Relaxed crystal structures

Ni4MnO5 (I4/m), relaxed in r2SCAN+U:
{"group": "I4/m", "cell": {"a": 6.697, "c": 4.231}, "sites": [["Mn", "2a", 0, 0, 0], ["Ni", "8h", 0.1984, 0.3989, 0], ["O", "2b", 0, 0, 0.5], ["O", "8h", 0.3087, 0.1047, 0]]}
